Relaxed structures: amorphous SiO2/HfO2 with an oxide layer of 75% W and 25% Th

Each slab has the added oxide between SiO2 below and HfO2 above. Learned potentials melted, quenched and relaxed it. DFT then relaxed only its middle, for up to 12 steps.

A slab (Hf24O118Si24Th2W6), relaxed in r2SCAN:
174
Lattice="10.5 0 0 0 10.5 0 0 0 30" pbc="T T F"
O 8.543 4.627 5.043
O 1.223 1.496 5.075
O 0.797 4.043 5.067
O 10.306 6.548 5.065
O 5.775 4.204 5.304
O 3.434 2.932 5.359
O 0.224 9.252 5.403
Si 10.056 5 5.548
Si 1.808 2.898 5.683
Si 1.114 0.074 5.856
Si 7.151 4.893 5.867
O 6.842 6.506 5.899
O 2.092 7.518 5.896
Si 0.482 7.724 5.948
O 2.669 10.062 5.909
O 4.549 8.046 6.205
Si 4.738 3.371 6.261
Si 3.081 8.616 6.543
Si 5.918 7.465 6.837
O 5.706 2.26 7.032
O 0.391 0.531 7.224
O 10.038 4.964 7.179
O 1.788 3.089 7.321
O 7.397 4.171 7.314
O 6.677 8.809 7.318
O 8.363 1.619 7.409
O 4.088 4.281 7.458
O 0.072 7.45 7.523
Si 7.131 2.637 7.799
Si 9.507 0.617 8.031
O 5.611 6.534 8.129
O 2.691 8.867 8.109
O 8.942 9.605 8.136
Si 2.647 4.184 8.193
O 1.87 5.605 8.183
Si 0.286 5.98 8.204
Si 7.537 9.067 8.664
O 7.158 2.479 9.405
O 7.64 7.608 9.395
O 9.874 1.315 9.468
Si 6.403 6.575 9.511
O 10.079 5.884 9.632
Si 2.94 9.476 9.565
O 4.381 10.246 9.632
O 2.574 3.701 9.748
O 6.896 10.015 9.779
O 6.916 5.183 10.105
O 1.833 10.488 10.112
O 4.91 3.077 10.279
O 5.281 7.008 10.557
O 3.01 8.202 10.59
Si 5.595 10.247 10.71
Si 6.312 2.481 10.763
Si 9.92 2.022 10.923
O 10.216 3.643 10.933
Si 3.473 3.188 10.994
Si 10.126 5.272 11.145
O 5.953 1.094 11.495
Si 4.315 7.869 11.471
O 3.026 1.78 11.649
Si 1.897 0.561 11.672
Si 7.164 5.023 11.699
O 8.6 1.702 11.786
O 0.532 1.375 11.909
O 8.674 5.485 11.947
O 0.73 6.103 11.935
O 5.195 9.171 11.857
O 6.907 3.438 11.954
O 3.689 4.354 12.122
O 6.058 5.665 12.684
O 3.808 6.951 12.722
O 2.015 9.798 12.653
Si 4.466 5.443 13.018
Th 1.274 7.712 13.44
Th 8.255 2.144 13.927
O 9.883 6.681 14.275
O 7.634 0.022 14.484
O 4.361 5.118 14.579
O 1.964 5.412 14.574
O 8.971 4.215 14.657
O 10.255 9.252 14.684
O 3.684 0.517 14.874
O 6.386 2.939 14.909
W 8.687 5.879 15.353
O 2.671 7.688 15.393
O 7.915 7.813 15.385
W 8.677 9.427 15.472
O 6.849 5.422 15.57
O 9.489 1.538 15.773
W 2.916 6.025 15.869
W 5.576 4.067 16.101
O 4.133 2.825 16.337
W 3.705 0.981 16.51
O 1.011 3.218 16.47
O 4.523 5.529 16.888
O 9.333 5.943 16.957
O 5.113 0.103 17.154
O 2.121 0.356 17.163
W 10.129 2.497 17.192
O 8.831 9.842 17.186
O 1.897 5.759 17.252
O 8.756 3.579 17.527
O 6.212 3.81 17.723
O 10.415 1.381 18.718
O 0.303 3.907 18.925
O 7.146 1.104 19.037
O 3.676 1.258 19.044
O 3.544 3.995 19.025
O 7.137 6.099 18.993
O 7.064 9.041 18.986
O 3.631 9.222 19.028
Hf 9.041 5.226 19.052
O 0.157 6.461 19.14
O 3.61 6.496 19.114
O 0.153 9.341 19.104
Hf 5.21 5.22 19.154
Hf 1.952 10.334 19.248
Hf 8.761 10.208 19.274
Hf 5.401 10.313 19.296
Hf 1.904 5.191 19.375
O 8.728 3.622 20.345
O 5.565 3.629 20.436
Hf 0.135 2.558 20.533
Hf 3.665 2.588 20.494
Hf 7.111 7.619 20.496
Hf 7.149 2.362 20.57
Hf 0.142 7.845 20.58
Hf 3.637 7.836 20.582
O 1.724 1.125 20.842
O 1.861 3.654 20.848
O 8.813 8.835 20.77
O 1.905 8.918 20.812
O 5.406 8.869 20.804
O 5.383 6.32 20.946
O 8.864 6.311 20.935
O 5.38 1.102 20.985
O 8.95 1.087 20.953
O 1.877 6.387 21.029
O 0.111 2.236 22.643
O 3.617 2.233 22.637
O 7.122 2.233 22.638
O 3.627 7.487 22.643
O 7.121 7.486 22.647
O 0.121 7.488 22.651
O 0.118 4.962 22.841
O 3.621 4.959 22.828
O 7.121 4.958 22.837
O 0.116 10.208 22.843
O 3.617 10.207 22.837
O 7.121 10.205 22.839
Hf 1.867 0.825 23.126
Hf 5.37 0.821 23.12
Hf 8.867 0.825 23.127
Hf 1.872 6.078 23.127
Hf 5.371 6.077 23.125
Hf 8.868 6.078 23.133
Hf 0.117 3.49 24.227
Hf 3.619 3.49 24.219
Hf 7.118 3.485 24.224
Hf 0.118 8.741 24.237
Hf 3.62 8.739 24.23
Hf 7.119 8.738 24.233
O 1.867 2.198 24.594
O 5.37 2.194 24.589
O 8.865 2.195 24.6
O 1.872 4.638 24.649
O 5.366 4.635 24.65
O 1.877 7.446 24.602
O 5.37 7.443 24.603
O 8.868 7.445 24.609
O 8.867 4.637 24.657
O 1.868 9.889 24.657
O 5.368 9.887 24.653
O 8.867 9.889 24.661

A slab (Hf24O118Si24Th2W6), relaxed in r2SCAN:
174
Lattice="10.5 0 0 0 10.5 0 0 0 31" pbc="T T F"
O 4.267 8.167 5.435
O 5.078 5.465 5.489
O 4.216 2.88 5.564
O 3.462 0.288 5.678
O 9.48 2.924 5.875
O 6.843 3.628 5.928
O 1.594 2.156 5.958
Si 5.203 6.975 6.114
O 1.657 8.867 6.074
Si 3.172 1.799 6.235
Si 5.261 3.991 6.189
O 6.788 7.422 6.217
Si 3.259 9.254 6.186
O 10.28 0.239 6.311
O 8.656 5.58 6.398
O 9.494 8.159 6.447
Si 0.085 1.847 6.507
Si 8.335 3.964 6.502
Si 0.212 9.227 6.798
Si 8.275 7.118 6.879
O 4.516 6.729 7.554
O 3.427 1.845 7.846
O 4.916 3.97 7.801
O 3.715 9.208 7.756
O 0.013 2.103 8.108
O 8.313 3.641 8.083
O 0.502 9.185 8.416
O 8.092 7.309 8.499
Si 3.869 7.798 8.554
Si 4.4 2.756 8.774
Si 9.313 2.744 8.976
O 2.362 7.375 8.982
O 5.733 1.923 9.169
O 8.628 1.346 9.526
Si 1.144 8.255 9.539
O 10.477 7.211 9.838
Si 8.875 7.444 9.918
O 3.465 3.232 9.981
O 4.6 7.865 9.982
O 9.794 3.737 10.163
O 8.551 8.992 10.348
Si 8.547 0.119 10.623
Si 6.033 1.674 10.819
O 1.502 9.232 10.769
O 8.624 6.134 10.878
O 6.999 0.395 11.124
O 1.938 1.315 11.269
Si 3.154 2.385 11.341
Si 9.611 4.875 11.32
O 9.938 0.337 11.474
O 6.77 2.953 11.511
Si 4.331 7.29 11.47
O 4.565 1.575 11.576
Si 1.029 0.02 11.654
O 3.107 6.211 11.724
O 0.625 5.236 11.817
O 5.742 6.595 11.847
O 2.733 3.585 12.343
Si 2.121 5.097 12.432
O 4.122 8.566 12.471
O 8.806 4.217 12.563
Si 7.358 3.585 12.884
O 1.338 10.114 13.187
Si 6.172 6.282 13.374
O 6.315 4.683 13.46
O 8.092 9.776 13.6
O 7.645 6.926 13.687
O 10.239 8.118 13.948
O 7.577 2.484 14.077
O 2.035 5.312 14.052
Si 4.011 8.269 14.068
O 5.016 6.992 14.299
O 2.435 7.948 14.333
Si 1.114 8.913 14.25
W 8.374 8.403 14.557
O 4.362 9.555 15.013
O 10.109 2.971 15.107
W 8.663 2.218 15.588
O 6.941 8.538 15.7
O 1.057 9.608 15.711
O 9.154 0.535 15.893
W 2.216 5.274 15.914
O 6.196 1.115 16.1
O 6.702 4.85 16.171
O 9.325 8.384 16.297
O 3.675 5.992 16.427
W 4.849 0.113 16.493
O 2.273 3.593 16.524
O 0.95 6.088 16.853
O 3.543 1.149 17.084
O 8.334 3.031 17.171
W 10.404 9.825 17.185
O 0.671 0.87 17.707
W 7.191 4.593 17.787
O 8.588 5.932 17.859
Th 7.475 8.015 17.91
O 5.333 9.62 17.905
Hf 1.912 2.459 18.23
O 8.888 9.901 18.298
O 0.655 8.741 18.414
O 6.025 3.341 18.468
O 0.351 3.688 18.532
O 6.067 6.008 18.49
Th 0.287 6.01 19.189
O 3.19 3.35 19.406
O 2.61 5.868 19.675
O 6.295 0.884 19.893
O 8.286 4.23 19.868
O 8.774 7.892 19.868
O 6.21 8.142 19.851
O 3.731 0.848 19.953
Hf 5.027 2.578 20.047
Hf 4.783 6.457 20.033
O 3.671 8.229 20.012
O 1.19 1.867 20.238
O 9.176 0.985 20.263
Hf 9.918 2.926 20.302
Hf 10.009 9.508 20.259
Hf 5.051 9.786 20.329
O 4.992 4.542 20.681
O 0.607 7.55 20.801
O 0.696 4.468 21.006
Hf 2.688 4.504 21.243
O 1.198 9.878 21.311
Hf 2.446 0.953 21.502
Hf 7.553 0.985 21.519
Hf 2.346 8.079 21.521
O 6.371 2.68 21.649
Hf 7.221 4.597 21.614
O 6.163 6.399 21.606
Hf 7.548 7.885 21.56
O 6.401 9.736 21.824
O 3.494 2.696 21.966
O 8.638 6.166 22.034
O 3.431 6.313 21.999
O 8.92 9.584 21.967
O 3.667 9.773 22.017
O 8.886 2.817 22.051
O 2.398 0.989 23.657
O 7.648 0.986 23.657
O 2.398 4.487 23.659
O 7.645 4.489 23.659
O 2.398 7.989 23.656
O 7.648 7.984 23.656
O 4.926 0.989 23.858
O 10.178 0.985 23.857
O 4.926 4.491 23.857
O 10.176 4.483 23.858
O 4.927 7.989 23.855
O 10.176 7.986 23.855
Hf 3.815 2.739 24.142
Hf 9.065 2.734 24.143
Hf 3.814 6.24 24.142
Hf 9.065 6.235 24.142
Hf 3.815 9.738 24.142
Hf 9.066 9.737 24.142
Hf 1.154 0.984 25.245
Hf 6.401 0.987 25.244
Hf 1.151 4.483 25.244
Hf 6.4 4.488 25.245
Hf 1.151 7.984 25.243
Hf 6.403 7.987 25.243
O 2.449 2.736 25.615
O 7.696 2.736 25.614
O 2.449 6.238 25.616
O 7.7 6.239 25.616
O 2.449 9.736 25.615
O 7.698 9.739 25.613
O 0.008 2.734 25.669
O 5.255 2.74 25.67
O 0.009 6.235 25.667
O 5.258 6.241 25.669
O 0.008 9.735 25.669
O 5.257 9.737 25.669

A slab (Hf24O118Si24Th2W6), relaxed in r2SCAN:
174
Lattice="10.5 0 0 0 10.5 0 0 0 31" pbc="T T F"
O 6.141 0.869 5.455
O 5.346 5.989 5.633
O 4.824 8.987 5.576
O 8.602 1.873 5.742
O 6.362 3.542 5.681
O 3.577 0.885 6.075
Si 7.016 2.098 6.082
Si 4.957 0.007 6.183
O 0.947 1.643 6.215
O 10.083 3.88 6.205
Si 5.143 7.518 6.243
O 1.465 5.712 6.309
O 9.335 6.486 6.266
Si 9.977 2.309 6.55
Si 5.979 4.816 6.611
O 6.708 7.78 6.723
Si 10.425 5.354 6.761
Si 2.174 0.802 6.895
O 1.809 9.721 6.867
Si 7.979 6.825 7.141
O 3.753 7.246 7.106
O 7.331 5.355 7.33
Si 2.366 6.455 7.46
O 6.782 2.084 7.694
O 5.356 10.391 7.78
O 5.014 4.557 7.892
O 1.222 7.476 8.005
O 9.706 1.882 8.097
Si 1.21 9.049 8.215
O 10.347 5.186 8.376
O 2.41 1.189 8.492
O 8.545 7.534 8.461
O 10.334 9.829 8.49
Si 6.513 0.741 8.551
O 2.702 5.34 8.587
O 7.905 10.429 8.57
Si 9.359 0.531 8.931
Si 4.13 4.897 9.208
O 2.015 9.424 9.591
Si 2.324 0.484 9.955
O 6.082 1.146 10.031
Si 10.195 4.948 9.971
O 4.086 3.556 10.116
O 4.681 6.111 10.138
Si 8.492 7.39 10.084
O 10.021 3.381 10.218
O 8.91 5.842 10.416
O 9.328 0.892 10.49
O 6.999 7.856 10.539
O 3.685 0.4 10.773
O 1.284 1.387 10.838
O 0.976 5.287 10.945
Si 10.305 2.052 11.063
O 9.484 8.278 11.055
Si 5.175 0.702 11.281
Si 4.302 3.405 11.726
Si 4.583 6.158 11.768
O 5.804 9.883 11.941
Si 6.466 8.414 11.983
O 4.992 2.041 12.199
Si 1.914 5.028 12.228
O 3.015 6.246 12.213
O 2.767 3.584 12.31
O 5.124 4.698 12.265
O 5.313 7.388 12.446
O 9.827 2.417 12.561
Si 9.309 8.41 12.696
O 7.712 8.339 12.998
O 7.639 1.149 13.176
O 9.701 9.936 13.212
O 10.205 7.431 13.559
O 1.325 5.029 13.705
W 9.222 1.095 13.807
O 0.811 1.286 14.07
O 2.002 9.158 14.098
Si 1.847 0.155 14.616
O 3.162 1.05 14.798
Th 1.481 7.103 14.896
Th 2.414 3.132 15.112
O 6.164 6.51 15.339
O 9.1 4.26 15.485
O 8.802 1.151 15.599
O 4.265 4.441 15.573
O 3.543 7.103 16.134
O 1.024 10.404 16.088
O 1.108 5.254 16.203
W 4.914 5.949 16.346
O 0.871 2.771 16.548
W 10.173 4.211 16.815
O 3.701 2.212 17.126
O 0.703 7.985 17.07
O 6.502 2.714 17.158
Hf 8.153 1.42 17.54
W 0.788 9.625 17.679
O 9.282 2.852 17.933
O 5.652 5.733 18.015
W 5.109 2.115 18.116
O 9.652 5.417 18.106
O 9.603 10.413 18.084
O 6.089 0.471 18.171
O 2.446 10.107 18.191
O 2.798 4.881 18.399
O 5.043 3.437 19.403
O 0.694 9.171 19.731
O 4.271 1.18 19.824
O 7.943 1.314 19.794
O 1.061 6.566 19.794
O 7.756 4.021 19.873
O 7.778 6.519 19.92
O 0.83 1.165 20.034
O 0.782 4.108 20.005
W 2.377 5.275 20.007
Hf 6.135 5.265 20.006
O 4.338 9.143 19.959
O 7.791 9.283 19.96
Hf 9.423 5.151 20.085
O 4.144 6.12 20.18
Hf 6.042 10.272 20.224
Hf 2.584 10.387 20.233
Hf 9.529 10.428 20.294
O 2.798 3.773 21.211
Hf 0.821 2.596 21.401
Hf 4.425 2.565 21.414
Hf 7.801 2.635 21.392
Hf 0.793 7.798 21.433
Hf 7.799 7.832 21.431
Hf 4.288 7.738 21.456
O 9.531 3.671 21.615
O 2.491 8.953 21.649
O 6.018 3.764 21.669
O 6.043 8.906 21.748
O 9.591 8.964 21.71
O 6.076 1.156 21.782
O 6.062 6.436 21.816
O 9.627 6.421 21.78
O 9.532 1.2 21.892
O 2.642 1.251 21.867
O 2.441 6.419 21.905
O 0.813 2.327 23.536
O 4.307 2.329 23.534
O 7.815 2.326 23.532
O 0.812 7.576 23.531
O 4.307 7.578 23.53
O 7.815 7.577 23.528
O 0.817 5.048 23.726
O 4.314 5.052 23.725
O 7.817 5.05 23.72
O 0.816 10.3 23.725
O 4.315 10.304 23.724
O 7.816 10.302 23.726
Hf 2.565 0.921 24.018
Hf 6.066 0.918 24.017
Hf 9.567 0.918 24.018
Hf 2.565 6.169 24.017
Hf 6.067 6.168 24.012
Hf 9.567 6.167 24.013
Hf 0.816 3.583 25.119
Hf 4.315 3.586 25.117
Hf 7.817 3.584 25.113
Hf 0.815 8.831 25.115
Hf 4.314 8.835 25.115
Hf 7.816 8.831 25.113
O 2.564 2.293 25.49
O 6.064 2.294 25.485
O 9.566 2.291 25.488
O 2.568 4.735 25.547
O 6.068 4.734 25.54
O 9.564 4.734 25.542
O 2.563 7.543 25.486
O 6.065 7.542 25.48
O 9.565 7.54 25.483
O 2.566 9.985 25.544
O 6.065 9.982 25.543
O 9.566 9.981 25.545

A slab (Hf24O118Si24Th2W6), relaxed in r2SCAN:
174
Lattice="10.5 0 0 0 10.5 0 0 0 31" pbc="T T F"
O 1.266 4.502 5.468
O 9.204 5.132 5.645
O 0.423 7.21 5.577
O 2.024 1.841 5.794
O 6.231 4.824 5.833
O 7.524 7.031 5.902
O 1.295 9.807 5.861
Si 0.225 5.643 6.033
O 9.134 9.117 6.016
O 6.347 9.361 5.983
O 3.734 3.728 6.177
Si 7.704 5.474 6.239
Si 2.143 3.384 6.297
Si 0.193 8.676 6.301
O 3.873 10.435 6.385
Si 2.305 0.413 6.527
Si 7.675 8.526 6.463
Si 4.957 4.532 6.862
Si 5.14 9.681 7.058
O 4.251 5.845 7.5
O 0.579 5.734 7.626
O 1.551 3.405 7.839
O 7.866 5.01 7.788
O 4.654 8.32 7.797
O 0.396 8.59 7.893
O 2.048 0.667 8.111
O 5.615 3.677 8.078
O 7.579 8.41 8.089
O 5.914 10.472 8.26
O 7.849 2.363 8.527
Si 7.139 3.821 8.607
Si 4.088 7.032 8.587
Si 1.022 4.642 8.751
O 2.556 7.418 8.938
O 10.355 1.387 9.134
Si 7.001 9.549 9.083
Si 1.189 8.236 9.241
O 8.287 10.457 9.363
Si 1.271 0.685 9.504
Si 8.798 1.444 9.525
O 10.228 4.593 9.751
O 2.245 4.939 9.822
O 4.91 6.768 9.932
O 1.304 9.64 10.042
O 7.007 4.387 10.082
O 0.136 7.236 10.089
O 6.581 8.962 10.489
O 1.953 1.579 10.659
Si 10.146 5.853 10.842
O 8.746 1.766 11.131
Si 2.273 5.098 11.466
Si 7.236 4.903 11.564
O 8.69 5.667 11.57
Si 4.844 6.846 11.555
O 0.815 5.609 11.942
O 6.154 0.6 11.97
O 3.462 6.086 11.958
Si 6.196 9.423 11.991
O 6.112 5.961 12.085
O 4.914 8.377 12.137
Si 1.867 2.165 12.168
O 2.511 3.654 12.157
O 6.888 3.521 12.387
Si 9.409 1.333 12.586
O 0.317 2.136 12.675
Si 6.662 1.953 12.806
O 9.641 10.297 13.005
O 2.843 1.319 13.123
O 7.298 9.037 13.084
O 8.085 1.645 13.561
O 5.355 2.142 13.774
O 2.285 8.309 13.94
Si 4.04 1.187 14.191
O 4.391 10.111 14.297
W 8.545 9.484 14.461
O 4.593 7.192 14.765
O 9.173 7.954 14.821
O 10.215 4.314 14.921
O 7.426 4.934 15.052
W 3.521 8.556 15.068
Th 5.215 4.37 15.28
O 3.752 1.87 15.6
O 9.859 0.02 15.694
O 7.28 9.777 15.666
W 8.931 4.57 16.013
O 2.231 9.889 16.213
O 3.022 4.707 16.304
O 2.789 7.554 16.624
O 5.932 3.181 16.677
O 8.6 3.03 16.888
O 4.87 9.52 16.85
W 0.538 10.324 17.03
O 9.293 5.957 17.112
O 1.519 1.469 17.17
O 5.154 5.947 17.205
Hf 3.519 0.769 17.301
W 3.412 6.057 17.384
O 0.218 8.609 17.547
O 7.345 8.048 17.811
W 6.464 9.629 17.809
O 7.8 0.312 17.879
Hf 7.136 2.419 18.204
O 5.498 1.012 18.255
Hf 9.213 7.53 18.436
O 10.486 0.49 18.687
O 3.352 2.118 18.719
O 0.041 3.717 18.746
O 2.771 6.005 19.038
Hf 1.268 2.294 19.167
O 6.744 4.049 19.241
O 3.104 9.979 19.158
O 5.907 9.418 19.595
O 9.171 9.027 19.841
O 8.196 2.045 19.88
O 9.366 6.434 20.017
Hf 4.486 0.794 20.1
O 2.12 3.884 20.341
O 5.674 6.471 20.413
Hf 9.285 0.513 20.626
Th 9.45 4.099 20.684
O 1.127 7.727 20.802
O 2.541 1.166 20.917
O 0.083 2.113 20.904
Hf 5.892 4.61 20.935
O 4.888 2.576 20.994
Hf 2.33 6.093 21.045
Hf 2.337 9.353 21.108
O 3.602 7.698 21.369
Hf 5.729 8.209 21.351
Hf 9.476 8.006 21.542
Hf 3.026 2.929 21.695
O 0.414 10.001 21.743
O 4.33 10.082 21.735
O 7.606 4.835 21.825
O 3.952 4.928 21.837
O 7.591 7.702 21.793
O 7.865 10.447 21.824
O 0.626 5.324 21.867
O 2.377 3.749 23.444
O 5.88 3.74 23.447
O 9.377 3.744 23.444
O 2.372 8.995 23.444
O 5.878 8.991 23.449
O 9.368 8.994 23.447
O 2.377 1.019 23.646
O 9.375 1.019 23.648
O 2.375 6.271 23.63
O 5.874 6.265 23.637
O 9.372 6.269 23.634
O 5.877 1.016 23.652
Hf 7.624 5.15 23.928
Hf 0.623 5.154 23.922
Hf 4.123 5.152 23.928
Hf 0.624 10.405 23.933
Hf 4.125 10.405 23.94
Hf 7.626 10.402 23.941
Hf 2.377 2.491 25.03
Hf 5.879 2.487 25.034
Hf 9.379 2.49 25.032
Hf 2.373 7.735 25.023
Hf 5.875 7.732 25.028
Hf 9.373 7.733 25.026
O 0.626 3.779 25.395
O 4.124 3.778 25.4
O 7.629 3.777 25.402
O 0.625 6.583 25.45
O 0.62 9.024 25.398
O 4.12 9.023 25.402
O 7.622 9.021 25.407
O 0.628 1.339 25.461
O 4.126 1.339 25.466
O 7.628 1.337 25.469
O 4.121 6.583 25.454
O 7.624 6.581 25.454

A slab (Hf24O118Si24Th2W6), relaxed in r2SCAN:
174
Lattice="10.5 0 0 0 10.5 0 0 0 31" pbc="T T F"
O 4.432 2.27 5.392
O 1.666 3.479 5.508
O 6.175 0.134 5.677
O 9.395 3.806 5.736
O 7.003 2.709 5.809
Si 5.783 1.675 6.119
Si 3.135 2.977 6.125
O 8.606 9.774 6.061
O 6.801 7.912 6.333
O 7.207 5.324 6.352
O 0.163 8.031 6.383
Si 0.353 3.848 6.46
Si 7.929 3.869 6.462
Si 7.053 9.508 6.503
O 0.58 0.2 6.617
O 3.737 4.37 6.69
O 2.503 6.864 6.836
Si 10.016 9.482 6.8
O 2.725 1.775 7.13
O 0.433 5.36 7.077
Si 6.63 6.561 7.238
Si 0.928 6.899 7.29
Si 3.577 5.791 7.436
O 5.041 6.431 7.527
Si 1.262 1.297 7.62
O 0.365 2.667 7.607
O 5.627 1.62 7.753
O 8.175 3.65 8.049
O 6.676 9.743 8.076
O 9.646 9.429 8.368
O 7.392 6.573 8.683
Si 6.426 0.661 8.811
O 0.65 7.372 8.845
O 2.892 5.455 8.867
O 1.536 0.612 9.048
O 7.923 1.244 9.073
Si 8.605 2.672 9.362
Si 10.205 8.518 9.579
O 10.016 2.01 9.974
Si 7.547 7.205 10.14
O 5.612 0.547 10.18
Si 0.544 0.782 10.339
O 9.032 7.736 10.369
O 6.272 8.215 10.444
Si 3.025 5.455 10.482
O 8.007 3.545 10.589
O 0.174 9.688 10.622
O 4.292 6.399 10.789
O 3.312 3.985 11.111
O 1.705 6.008 11.231
O 7.012 6.155 11.291
Si 5.605 7.038 11.399
O 1.264 1.212 11.727
Si 5.657 0.899 11.752
Si 7.25 3.345 12.009
O 5.751 3.97 12.036
O 6.997 1.729 12.14
O 4.332 1.761 12.093
Si 4.265 3.369 12.268
O 5.66 10.058 12.634
Si 1.077 6.003 12.732
O 0.005 4.78 12.873
O 5.29 7.515 12.893
O 2.756 9.448 13.025
O 0.41 7.408 13.111
W 1.63 0.216 13.306
O 8.082 3.899 13.261
O 7.883 8.677 13.678
O 3.786 3.689 13.768
O 2.216 5.735 13.865
W 6.169 8.823 13.931
Si 9.325 4.621 13.99
O 0.103 10.046 14.072
O 2.316 1.248 14.488
O 9.056 6.054 14.669
Si 2.952 4.623 14.778
Th 9.885 8.082 14.896
O 9.799 3.608 15.201
O 5.954 10.191 15.237
O 5.884 7.631 15.29
O 1.887 3.754 15.64
O 3.892 5.403 15.827
O 2.799 8.291 15.966
Si 0.464 3.425 16.282
O 7.753 1.336 16.397
Hf 4.298 7.189 16.459
O 8.225 9.296 16.473
O 6.697 3.966 16.724
O 0.26 9.638 16.98
W 6.638 10.024 17.018
O 0.312 1.981 17.059
O 0.525 7.071 17.287
O 5.415 1.187 17.42
O 8.43 6.045 17.405
Hf 9.41 0.481 17.481
O 0.312 4.406 17.641
O 5.586 8.74 17.601
W 7.021 2.593 17.658
Hf 1.871 8.704 17.68
O 3.032 10.473 17.768
W 9.866 6.059 18.288
O 3.422 7.32 18.255
O 8.657 2.744 18.376
O 3.144 2.757 18.356
O 7.534 0.124 18.547
W 3.892 1.217 18.663
O 5.973 2.915 19.218
O 10.047 0.602 19.448
Th 0.482 2.722 19.464
O 9.494 7.432 19.497
O 9.653 4.892 19.835
O 2.04 8.862 19.816
O 5.213 0.617 19.999
O 2.509 1.085 20.114
O 5.485 6.87 20.135
O 2.316 5.84 20.194
Hf 3.535 7.429 20.233
O 9.265 2.525 21.022
Hf 5.813 2.5 21.159
Hf 9.23 0.493 21.382
O 4.452 3.988 21.392
Hf 9.272 7.791 21.417
O 7.76 9.317 21.421
Hf 2.001 10.166 21.435
O 0.88 3.795 21.531
O 7.169 4.028 21.53
O 0.05 9.293 21.545
Hf 5.872 5.637 21.57
O 3.939 9.104 21.57
Hf 9.293 4.414 21.718
Hf 2.593 4.754 21.725
Hf 5.727 10.043 21.671
O 7.229 1.213 22.025
O 0.603 1.101 22.1
O 0.1 6.414 22.108
O 7.688 6.505 22.087
O 4.42 1.252 22.173
O 3.951 6.4 22.156
O 2.26 5.205 23.727
O 5.759 5.208 23.725
O 9.268 5.206 23.727
O 2.261 10.455 23.726
O 5.762 10.459 23.726
O 9.268 10.455 23.727
O 2.26 2.483 23.923
O 5.757 2.486 23.919
O 9.258 2.483 23.924
O 2.257 7.733 23.926
O 5.756 7.735 23.923
O 9.254 7.732 23.925
Hf 0.509 1.37 24.21
Hf 4.008 1.372 24.21
Hf 7.507 1.373 24.211
Hf 0.506 6.62 24.213
Hf 4.006 6.622 24.212
Hf 7.505 6.622 24.213
Hf 2.26 3.957 25.311
Hf 5.758 3.958 25.31
Hf 9.261 3.957 25.311
Hf 2.258 9.207 25.312
Hf 5.757 9.208 25.311
Hf 9.258 9.206 25.312
O 0.509 0 25.684
O 4.007 0.002 25.683
O 7.509 0.002 25.681
O 0.509 2.811 25.734
O 4.01 2.811 25.736
O 7.506 2.812 25.736
O 0.51 5.251 25.686
O 4.008 5.253 25.684
O 7.509 5.251 25.682
O 0.505 8.06 25.736
O 4.008 8.062 25.737
O 7.503 8.061 25.739
